Relaxed point defects in TaBO4 (I41/amd)

Each is one defect in a periodic cell, named by the atoms that it adds and removes. Nearby atoms may have rearranged, and its site needn't be the most stable one. Unless it was free, the lattice is the bulk crystal's, which may come from another functional.

Si in place of one B atom (B15O64SiTa16, charge +1), loosely relaxed in r2SCAN:
96
Lattice="6.2229 -6.2229 5.4816 6.2229 6.2229 5.4816 -6.2229 -6.2229 5.4816" pbc="T T T"
O -1.108 -1.542 2.459
O 1.109 -1.541 2.459
B 0 -1.552 3.42
Ta 3.172 1.553 3.457
O 3.115 -2.665 3.839
O 3.119 -0.439 3.843
O 0 -2.664 4.379
O 0 -0.43 4.39
Ta 0 -4.666 4.797
B 3.114 -1.554 4.797
O -4.237 -4.669 5.203
O -2.002 -4.668 5.214
O 2.003 -4.669 5.213
O 4.238 -4.668 5.203
O 2.017 1.555 5.246
O 4.246 1.555 5.228
O 2.002 -1.553 5.755
O 4.23 -1.55 5.75
Ta 6.224 -1.496 6.133
Ta 6.224 4.606 6.138
B -3.115 -4.668 6.173
B 3.116 -4.668 6.173
Ta 0.001 -1.571 6.158
B 3.121 1.555 6.192
O 6.223 -5.85 6.488
O 6.224 -3.486 6.489
O 0.001 -5.777 6.571
O 0.001 -3.557 6.571
O 6.223 0.45 6.589
O 6.223 2.66 6.587
O -3.126 -5.776 7.134
O 3.126 -5.776 7.134
O -3.126 -3.559 7.134
O 3.126 -3.56 7.134
O 3.13 0.442 7.14
O 3.13 2.669 7.139
Ta -3.113 -7.777 7.539
Ta 3.114 -7.777 7.54
B 0.001 -4.667 7.523
Si 6.223 -4.668 7.538
Ta 3.113 -1.559 7.535
B 6.223 1.556 7.551
O -1.114 -7.761 7.936
O 1.115 -7.761 7.936
O -1.113 -1.576 7.936
O 1.113 -1.576 7.936
O 5.115 -1.571 7.941
O 7.332 -1.571 7.941
O -1.105 -4.667 8.486
O 1.106 -4.667 8.486
O 5.114 1.556 8.504
O 7.333 1.556 8.504
O 5.042 -4.667 8.588
O 7.404 -4.667 8.589
B 0 -7.769 8.882
Ta 3.051 -4.669 8.94
B 0 -1.567 8.885
B 6.223 -1.56 8.902
Ta 3.127 1.558 8.916
Ta 9.319 1.558 8.915
O 3.109 -8.888 9.32
O 3.106 -6.661 9.325
O 3.106 -2.674 9.324
O 9.341 -2.674 9.324
O 3.11 -0.447 9.319
O 9.337 -0.447 9.319
O 0 -8.873 9.828
O 0 -6.645 9.846
O 0 -2.69 9.849
O 0 -0.462 9.83
O 6.223 -2.682 9.872
O 6.223 -0.448 9.862
Ta 0.001 -10.89 10.189
B 3.11 -7.777 10.279
Ta 0.001 -4.669 10.277
B 3.111 -1.558 10.277
B 9.336 -1.557 10.278
Ta 6.223 -4.67 10.372
O 1.978 -4.668 10.709
O 4.206 -4.668 10.728
O 1.994 -7.772 11.232
O 4.222 -7.776 11.237
O 1.995 -1.561 11.231
O 4.221 -1.558 11.237
O 8.225 -1.558 11.237
O 10.452 -1.562 11.231
Ta 6.223 -1.541 11.644
B 3.102 -4.668 11.673
O 6.224 -5.786 12.081
O 6.224 -3.551 12.08
O 3.093 -5.781 12.621
O 3.093 -3.553 12.621
Ta 3.11 -7.781 13.016
B 6.223 -4.668 13.02
O 5.106 -4.667 13.96
O 7.34 -4.668 13.96
